Relaxed structures from a DFT study of these cases:
- (2,4-dimethylpentadienyl)(ethylcyclopentadienyl)ruthenium adsorbed on a full inhibitor layer of acetylacetone (enol) (bound by Hacac → C5H7O2* + ½ H2; 3.4 per nm²) on bare TiN(100)
- the reaction Ru(EtCp)(dmpd) → Ru(dmpd)* + EtCp* (Ru(EtCp)(dmpd) = (2,4-dimethylpentadienyl)(ethylcyclopentadienyl)ruthenium) at a full inhibitor layer of acetylacetone (enol) (bound by Hacac → C5H7O2* + ½ H2; 3.4 per nm²) on bare TiN(100)
- the reaction [C5H7O2]* + Ru(EtCp)(dmpd) → dmpd* + [C5H7O2]Ru(EtCp)* (Ru(EtCp)(dmpd) = (2,4-dimethylpentadienyl)(ethylcyclopentadienyl)ruthenium) at a full inhibitor layer of acetylacetone (enol) (bound by Hacac → C5H7O2* + ½ H2; 3.4 per nm²) on bare TiN(100)
- the reaction Ru(EtCp)(dmpd) → Ru(EtCp)* + dmpd* (Ru(EtCp)(dmpd) = (2,4-dimethylpentadienyl)(ethylcyclopentadienyl)ruthenium) at a full inhibitor layer of acetylacetone (enol) (bound by Hacac → C5H7O2* + ½ H2; 3.4 per nm²) on bare TiN(100)
- (2,4-dimethylpentadienyl)(ethylcyclopentadienyl)ruthenium adsorbed on a full inhibitor layer of acetylacetone (enol) (bound by Hacac → C5H7O2* + ½ H2; 3.4 per nm²), less one molecule per cell, on bare TiN(100)
- the reaction Ru(EtCp)(dmpd) → Ru(EtCp)* + dmpd* (Ru(EtCp)(dmpd) = (2,4-dimethylpentadienyl)(ethylcyclopentadienyl)ruthenium) at a full inhibitor layer of acetylacetone (enol) (bound by Hacac → C5H7O2* + ½ H2; 3.4 per nm²), less one molecule per cell, on bare TiN(100)
- the reaction [C5H7O2]* + Ru(EtCp)(dmpd) → dmpd* + [C5H7O2]Ru(EtCp)* (Ru(EtCp)(dmpd) = (2,4-dimethylpentadienyl)(ethylcyclopentadienyl)ruthenium) at a full inhibitor layer of acetylacetone (enol) (bound by Hacac → C5H7O2* + ½ H2; 3.4 per nm²), less one molecule per cell, on bare TiN(100)

They can include metastable forms and reference structures, such as a clean host or a free molecule. Learned potentials proposed many of the starting structures, and made any amorphous part.

A slab (C39H55N80O10RuTi80), relaxed in r2SCAN+rVV10 with the first 80 atoms held:
265
Lattice="13.3585 0 0 0 13.3585 0 0 0 30" pbc="T T F"
N 0 0 6
N 6.679 0 6
Ti 4.676 0.668 6
Ti 11.355 0.668 6
N 2.672 1.336 6
N 9.351 1.336 6
Ti 0.668 2.004 6
Ti 7.347 2.004 6
N 5.343 2.672 6
N 12.023 2.672 6
Ti 3.34 3.34 6
Ti 10.019 3.34 6
N 1.336 4.008 6
N 8.015 4.008 6
Ti 6.011 4.676 6
Ti 12.691 4.676 6
N 4.008 5.343 6
N 10.687 5.343 6
Ti 2.004 6.011 6
Ti 8.683 6.011 6
N 0 6.679 6
N 6.679 6.679 6
Ti 4.676 7.347 6
Ti 11.355 7.347 6
N 2.672 8.015 6
N 9.351 8.015 6
Ti 0.668 8.683 6
Ti 7.347 8.683 6
N 5.343 9.351 6
N 12.023 9.351 6
Ti 3.34 10.019 6
Ti 10.019 10.019 6
N 1.336 10.687 6
N 8.015 10.687 6
Ti 6.011 11.355 6
Ti 12.691 11.355 6
N 4.008 12.023 6
N 10.687 12.023 6
Ti 2.004 12.691 6
Ti 8.683 12.691 6
Ti 0 0 8.112
Ti 6.679 0 8.112
N 4.676 0.668 8.112
N 11.355 0.668 8.112
Ti 2.672 1.336 8.112
Ti 9.351 1.336 8.112
N 0.668 2.004 8.112
N 7.347 2.004 8.112
Ti 5.343 2.672 8.112
Ti 12.023 2.672 8.112
N 3.34 3.34 8.112
N 10.019 3.34 8.112
Ti 1.336 4.008 8.112
Ti 8.015 4.008 8.112
N 6.011 4.676 8.112
N 12.691 4.676 8.112
Ti 4.008 5.343 8.112
Ti 10.687 5.343 8.112
N 2.004 6.011 8.112
N 8.683 6.011 8.112
Ti 0 6.679 8.112
Ti 6.679 6.679 8.112
N 4.676 7.347 8.112
N 11.355 7.347 8.112
Ti 2.672 8.015 8.112
Ti 9.351 8.015 8.112
N 0.668 8.683 8.112
N 7.347 8.683 8.112
Ti 5.343 9.351 8.112
Ti 12.023 9.351 8.112
N 3.34 10.019 8.112
N 10.019 10.019 8.112
Ti 1.336 10.687 8.112
Ti 8.015 10.687 8.112
N 6.011 11.355 8.112
N 12.691 11.355 8.112
Ti 4.008 12.023 8.112
Ti 10.687 12.023 8.112
N 2.004 12.691 8.112
N 8.683 12.691 8.112
N 0.001 0.002 10.246
N 6.679 0.005 10.238
Ti 11.325 0.65 10.224
Ti 4.645 0.663 10.212
Ti 0.696 2.008 10.234
Ti 7.378 2.013 10.23
N 5.344 2.675 10.235
N 12.023 2.669 10.24
Ti 3.307 3.34 10.228
Ti 9.99 3.333 10.235
Ti 6.047 4.691 10.223
Ti 12.725 4.681 10.223
N 4.006 5.343 10.242
N 10.688 5.338 10.244
Ti 1.975 6.021 10.229
Ti 8.654 5.995 10.221
Ti 11.376 7.341 10.224
Ti 4.669 7.352 10.23
N 9.356 8.013 10.237
Ti 0.686 8.674 10.23
Ti 7.339 8.655 10.209
N 5.336 9.353 10.237
N 12.027 9.35 10.24
Ti 3.314 10.027 10.229
Ti 10.024 10.045 10.207
N 8.008 10.688 10.234
Ti 5.989 11.361 10.22
Ti 12.696 11.351 10.236
Ti 2.025 12.68 10.231
Ti 8.71 12.704 10.215
N 2.671 1.334 10.264
N 9.354 1.337 10.263
N 1.335 4.01 10.269
N 8.016 4.005 10.268
N 6.671 6.681 10.259
N 13.356 6.684 10.263
N 2.674 8.015 10.265
N 1.33 10.687 10.272
N 4.008 12.018 10.257
N 10.695 12.02 10.257
Ti 5.354 2.674 12.205
Ti 12.029 2.668 12.213
Ti 10.686 5.348 12.221
Ti 4.01 5.354 12.217
Ti 9.345 8.019 12.211
Ti 5.346 9.35 12.22
Ti 12.014 9.356 12.226
Ti 8.016 10.685 12.208
Ti 0.002 13.345 12.229
Ti 6.684 13.357 12.218
N 4.702 0.674 12.289
N 11.381 0.668 12.319
N 3.358 3.35 12.332
N 10.039 3.347 12.348
N 5.987 4.672 12.327
N 12.666 4.668 12.326
N 2.017 6.007 12.308
N 8.703 6.021 12.329
N 4.677 7.35 12.329
N 0.65 8.692 12.306
N 7.352 8.707 12.342
N 3.353 10.019 12.305
N 10.004 9.998 12.331
N 6.034 11.351 12.344
N 12.689 11.356 12.348
N 1.993 12.698 12.324
N 8.659 12.678 12.324
Ti 2.67 1.349 12.384
Ti 9.348 1.338 12.398
N 0.657 1.99 12.365
N 7.332 1.989 12.356
Ti 1.335 4.016 12.432
Ti 8.006 4.012 12.431
Ti 6.679 6.679 12.413
Ti 13.357 6.679 12.417
N 11.327 7.357 12.353
Ti 2.663 8.017 12.422
Ti 1.331 10.677 12.44
Ti 3.997 12.03 12.38
Ti 10.662 12.022 12.398
O 9.631 1.178 14.395
O 3.018 1.274 14.406
O 7.876 4.032 14.426
O 1.243 4.074 14.418
O 6.743 6.696 14.372
O 13.336 6.666 14.369
O 2.676 8.046 14.373
O 1.422 10.638 14.41
O 10.616 11.886 14.406
O 4.14 12.021 14.387
H 5.298 3.293 14.844
H 11.916 2.996 14.866
C 4.061 1.531 15.079
H 3.565 3.622 15.076
C 10.595 1.342 15.208
H 10.255 3.463 15.235
H 6.442 11.08 15.205
C 4.908 12.545 15.253
C 4.388 2.978 15.376
C 11.04 2.753 15.487
C 11.154 12.29 15.481
C 4.942 0.55 15.568
C 0.819 4.108 15.617
C 13.197 6.422 15.603
C 7.003 6.617 15.612
C 2.856 8.321 15.598
C 1.952 10.666 15.567
H 2.116 12.779 15.646
C 7.678 4.207 15.666
C 11.257 0.284 15.846
H 0.784 1.984 15.833
H 12.506 10.687 15.787
H 4.253 6.74 15.929
H 7.975 2.108 15.968
H 11.658 7.849 15.968
H 7.751 8.542 16.043
C 5.834 11.598 15.955
H 5.997 8.44 16.115
H 5.718 0.882 16.246
C 0.193 5.211 16.215
C 2.579 9.568 16.178
C 7.358 5.436 16.267
C 11.726 11.21 16.35
C 1.835 11.964 16.316
C 1.028 2.861 16.437
H 4.616 3.117 16.436
C 3.399 7.197 16.437
C 12.601 7.532 16.423
C 6.918 7.911 16.371
H 13.276 8.393 16.395
H 11.372 2.886 16.517
H 2.629 6.423 16.522
H 5.234 10.832 16.455
C 7.841 3.007 16.568
H 10.939 10.486 16.57
H 0.797 12.13 16.614
H 11.902 0.528 16.683
H 2.081 2.763 16.712
H 6.479 12.09 16.679
H 6.976 2.897 17.228
H 8.714 3.136 17.213
H 2.869 9.694 17.215
H 7.835 10.36 17.221
H 2.463 11.986 17.208
H 13.314 5.117 17.267
H 7.388 5.466 17.35
H 12.129 11.581 17.291
H 0.433 2.869 17.35
H 3.69 7.518 17.436
H 12.429 7.247 17.46
H 6.983 7.783 17.452
H 8.633 12.908 17.477
C 8.557 10.724 17.933
C 8.967 12.077 18.082
H 9.846 1.44 18.232
H 5.31 13.064 18.344
C 9.243 9.927 18.896
H 5.385 10.801 18.929
H 9.172 8.857 19.008
H 11.651 13.35 19.116
C 9.91 12.146 19.151
C 5.537 0.082 19.341
H 6.23 0.922 19.25
C 9.964 1.307 19.309
C 10.669 13.351 19.608
H 10.532 2.156 19.693
C 10.073 10.817 19.657
H 4.599 0.462 19.76
H 8.969 1.323 19.76
C 5.85 10.969 19.898
Ru 7.986 11.342 19.977
C 6.08 12.343 20.217
H 10.736 10.533 20.463
H 5.538 10.256 20.648
H 10.871 13.258 20.679
C 6.93 12.725 21.298
H 7.126 0.432 21.398
C 7.679 10.439 21.908
H 6.731 9.926 21.991
C 7.771 11.857 22.055
H 8.506 9.88 22.34
H 9.135 0.112 22.537
H 9.741 11.845 22.905
C 8.853 12.479 22.896
H 8.515 12.577 23.933

A slab (C39H55N80O10RuTi80), relaxed in r2SCAN+rVV10 with the first 80 atoms held:
265
Lattice="13.3585 0 0 0 13.3585 0 0 0 30" pbc="T T F"
N 0 0 6
N 6.679 0 6
Ti 4.676 0.668 6
Ti 11.355 0.668 6
N 2.672 1.336 6
N 9.351 1.336 6
Ti 0.668 2.004 6
Ti 7.347 2.004 6
N 5.343 2.672 6
N 12.023 2.672 6
Ti 3.34 3.34 6
Ti 10.019 3.34 6
N 1.336 4.008 6
N 8.015 4.008 6
Ti 6.011 4.676 6
Ti 12.691 4.676 6
N 4.008 5.343 6
N 10.687 5.343 6
Ti 2.004 6.011 6
Ti 8.683 6.011 6
N 0 6.679 6
N 6.679 6.679 6
Ti 4.676 7.347 6
Ti 11.355 7.347 6
N 2.672 8.015 6
N 9.351 8.015 6
Ti 0.668 8.683 6
Ti 7.347 8.683 6
N 5.343 9.351 6
N 12.023 9.351 6
Ti 3.34 10.019 6
Ti 10.019 10.019 6
N 1.336 10.687 6
N 8.015 10.687 6
Ti 6.011 11.355 6
Ti 12.691 11.355 6
N 4.008 12.023 6
N 10.687 12.023 6
Ti 2.004 12.691 6
Ti 8.683 12.691 6
Ti 0 0 8.112
Ti 6.679 0 8.112
N 4.676 0.668 8.112
N 11.355 0.668 8.112
Ti 2.672 1.336 8.112
Ti 9.351 1.336 8.112
N 0.668 2.004 8.112
N 7.347 2.004 8.112
Ti 5.343 2.672 8.112
Ti 12.023 2.672 8.112
N 3.34 3.34 8.112
N 10.019 3.34 8.112
Ti 1.336 4.008 8.112
Ti 8.015 4.008 8.112
N 6.011 4.676 8.112
N 12.691 4.676 8.112
Ti 4.008 5.343 8.112
Ti 10.687 5.343 8.112
N 2.004 6.011 8.112
N 8.683 6.011 8.112
Ti 0 6.679 8.112
Ti 6.679 6.679 8.112
N 4.676 7.347 8.112
N 11.355 7.347 8.112
Ti 2.672 8.015 8.112
Ti 9.351 8.015 8.112
N 0.668 8.683 8.112
N 7.347 8.683 8.112
Ti 5.343 9.351 8.112
Ti 12.023 9.351 8.112
N 3.34 10.019 8.112
N 10.019 10.019 8.112
Ti 1.336 10.687 8.112
Ti 8.015 10.687 8.112
N 6.011 11.355 8.112
N 12.691 11.355 8.112
Ti 4.008 12.023 8.112
Ti 10.687 12.023 8.112
N 2.004 12.691 8.112
N 8.683 12.691 8.112
N 6.677 -0.001 10.248
Ti 4.648 0.64 10.225
Ti 11.322 0.651 10.214
N 2.675 1.329 10.243
Ti 0.695 2.002 10.222
Ti 7.377 1.997 10.216
N 5.343 2.668 10.231
N 12.021 2.672 10.236
Ti 3.306 3.341 10.208
Ti 9.99 3.342 10.222
N 8.012 4.007 10.247
Ti 6.045 4.692 10.216
Ti 12.722 4.687 10.214
N 4.007 5.345 10.238
N 10.684 5.346 10.238
Ti 1.976 6.021 10.231
Ti 8.645 6.017 10.224
Ti 11.371 7.349 10.222
Ti 4.691 7.355 10.232
N 9.352 8.023 10.246
Ti 0.696 8.668 10.227
N 12.015 9.354 10.243
Ti 3.332 10.034 10.243
Ti 9.967 10.067 10.237
N 8.01 10.691 10.214
Ti 12.704 11.345 10.228
Ti 2.021 12.669 10.238
Ti 8.687 12.662 10.244
N 0.001 13.357 10.22
N 9.35 1.33 10.26
N 1.333 4.01 10.264
N 6.676 6.694 10.277
N 13.354 6.684 10.259
N 2.684 8.012 10.266
Ti 7.353 8.711 10.25
N 5.342 9.357 10.256
N 1.338 10.676 10.275
Ti 6.042 11.342 10.258
N 4.019 12.012 10.278
N 10.694 12.023 10.275
Ti 5.351 2.666 12.189
Ti 12.021 2.661 12.214
Ti 4.005 5.339 12.21
Ti 10.683 5.351 12.212
Ti 9.328 8.037 12.233
Ti 12.022 9.345 12.217
Ti 0.046 13.339 12.216
N 4.696 0.677 12.323
N 11.369 0.699 12.258
N 0.646 1.995 12.318
N 7.332 1.983 12.31
N 3.352 3.359 12.307
N 10.043 3.362 12.325
N 5.98 4.663 12.311
N 12.662 4.665 12.306
N 2.01 5.991 12.322
N 8.695 6.027 12.335
N 4.691 7.342 12.317
N 11.324 7.362 12.339
N 0.654 8.66 12.31
Ti 5.371 9.366 12.259
N 3.353 10.014 12.328
N 10.019 10.028 12.345
N 12.696 11.339 12.31
N 1.984 12.68 12.316
N 8.696 12.692 12.331
Ti 6.684 13.333 12.25
Ti 2.671 1.375 12.364
Ti 9.348 1.361 12.387
Ti 1.313 4.017 12.421
Ti 8.017 4.006 12.37
Ti -0.001 6.683 12.403
Ti 2.694 7.995 12.405
N 7.353 8.697 12.357
Ti 1.337 10.615 12.431
N 6.021 11.353 12.353
Ti 3.951 12.053 12.436
Ti 10.7 12.055 12.398
Ti 6.669 6.652 12.469
Ti 8.027 10.721 12.914
O 2.777 1.401 14.278
O 7.808 3.977 14.307
H 0.542 0.587 14.378
O 9.434 1.563 14.395
O 1.143 3.95 14.444
O 13.207 6.584 14.367
O 2.818 7.871 14.371
H 10.522 9.695 14.448
O 1.24 10.309 14.442
O 11.074 12.534 14.413
O 6.605 6.551 14.459
H 0.294 12.16 14.544
O 3.733 12.15 14.465
H 7.87 13.23 14.494
H 6.163 12.536 14.707
C 11.882 0.032 14.889
H 4.686 3.344 14.896
H 8.863 7.568 14.914
H 5.365 10.659 14.866
C 0.007 13.139 14.91
C 7.213 12.52 14.99
H 6.226 1.847 15.099
C 10.324 1.955 15.223
Ru 8.06 10.505 15.216
C 3.547 1.592 15.288
H 5.76 9.009 15.328
C 9.961 9.491 15.345
C 11.523 1.284 15.413
H 3.059 3.655 15.397
C 7.129 3.759 15.353
H 9.894 4.052 15.383
C 12.742 6.167 15.47
C 2.35 7.737 15.539
C 6.017 10.048 15.494
C 3.907 3.007 15.587
C 0.567 3.953 15.577
C 6.365 6.107 15.632
C 9.058 8.407 15.574
C 0.9 9.776 15.55
H 12.371 10.758 15.63
H 7.832 1.78 15.712
C 3.656 12.548 15.658
C 6.915 2.347 15.787
H 3.484 5.932 15.782
H 11.818 8.063 15.832
H 0.398 13.245 15.925
H 12.271 1.781 16.008
C 10.092 3.198 16.032
C 13.029 4.921 16.032
C 3.932 0.525 16.067
H 1.238 1.97 16.112
C 6.57 4.803 16.085
C 1.476 8.645 16.134
H 4.905 7.545 16.192
C 2.7 6.485 16.295
H 10.842 6.675 16.296
C 11.86 7.072 16.269
C 13.139 10.416 16.32
H 9.444 13.275 16.335
H 1.809 5.858 16.354
H 3.324 10.565 16.4
C 7.534 12.288 16.352
C 10.007 10.254 16.539
C 0.956 2.903 16.592
H 4.293 3.137 16.596
C 5.783 7.062 16.61
H 9.214 3.077 16.669
H 10.95 3.407 16.663
H 10.591 11.147 16.689
C 3.168 11.597 16.694
H 6.489 2.281 16.787
H 6.513 7.846 16.787
H 2.091 11.763 16.784
C 5.938 10.497 16.921
H 0.128 11.291 16.875
H 12.623 4.761 17.023
C 8.805 8.38 16.997
H 12.696 9.727 17.033
C 8.645 13.042 17.034
H 4.311 0.691 17.068
H 6.164 4.566 17.059
H 1.109 8.38 17.118
H 1.821 3.257 17.16
H 0.156 2.737 17.314
H 3.008 6.706 17.318
H 12.199 7.136 17.305
C 6.6 11.625 17.265
H 8.26 0.621 17.454
H 8.283 7.592 17.519
H 5.53 6.585 17.555
C 9.364 9.498 17.585
H 4.357 9.206 17.692
H 3.607 11.81 17.666
H 9.063 12.47 17.863
C 5.262 9.719 18.021
H 6.578 11.972 18.297
H 5.939 8.96 18.421
H 5.008 10.38 18.851
C 9.281 9.901 19.02
H 8.524 10.689 19.136
H 10.231 10.362 19.319
H 7.971 8.324 19.733
H 9.688 7.956 19.891
C 8.947 8.755 19.967
H 8.917 9.097 21.003
